Relaxed crystal structures

SrMgP3O2N5 (P21/c), relaxed in r2SCAN:
{"group": "P2_1/c", "cell": {"a": 6.942, "b": 6.622, "c": 13.954, "beta": 118.42}, "sites": [["Sr", "4e", 0.0188, 0.2457, 0.3935], ["Mg", "4e", 0.4797, 0.0065, 0.115], ["P", "4e", 0.2242, 0.2406, 0.7102], ["P", "4e", 0.2408, 0.7245, 0.9116], ["P", "4e", 0.4366, 0.5172, 0.1195], ["O", "4e", 0.2125, 0.0917, 0.1298], ["O", "4e", 0.2788, 0.55, 0.4502], ["N", "4e", 0.0142, 0.6997, 0.7992], ["N", "4e", 0.2295, 0.5822, 0.0029], ["N", "4e", 0.3243, 0.0239, 0.6971], ["N", "4e", 0.3911, 0.2046, 0.3381], ["N", "4e", 0.4478, 0.6889, 0.8898]]}

SrMgP2O7 (P21/c), relaxed in r2SCAN:
{"group": "P2_1/c", "cell": {"a": 5.312, "b": 8.291, "c": 13.748, "beta": 112.15}, "sites": [["Sr", "4e", 0.0077, 0.1609, 0.2213], ["Mg", "4e", 0.2854, 0.6493, 0.6089], ["P", "4e", 0.3355, 0.2, 0.02], ["P", "4e", 0.4218, 0.0352, 0.6672], ["O", "4e", 0.1081, 0.1892, 0.9123], ["O", "4e", 0.203, 0.0635, 0.7109], ["O", "4e", 0.2748, 0.0966, 0.1007], ["O", "4e", 0.312, 0.6165, 0.7642], ["O", "4e", 0.3239, 0.1143, 0.5526], ["O", "4e", 0.3797, 0.668, 0.4773], ["O", "4e", 0.4734, 0.6409, 0.1534]]}

SrMgAsF (P4/nmm), relaxed in r2SCAN:
{"group": "P4/nmm", "origin": 2, "cell": {"a": 4.261, "c": 9.153}, "sites": [["Sr", "2c", 0.25, 0.25, 0.3567], ["Mg", "2a", 0.75, 0.25, 0], ["As", "2c", 0.25, 0.25, 0.8263], ["F", "2b", 0.75, 0.25, 0.5]]}
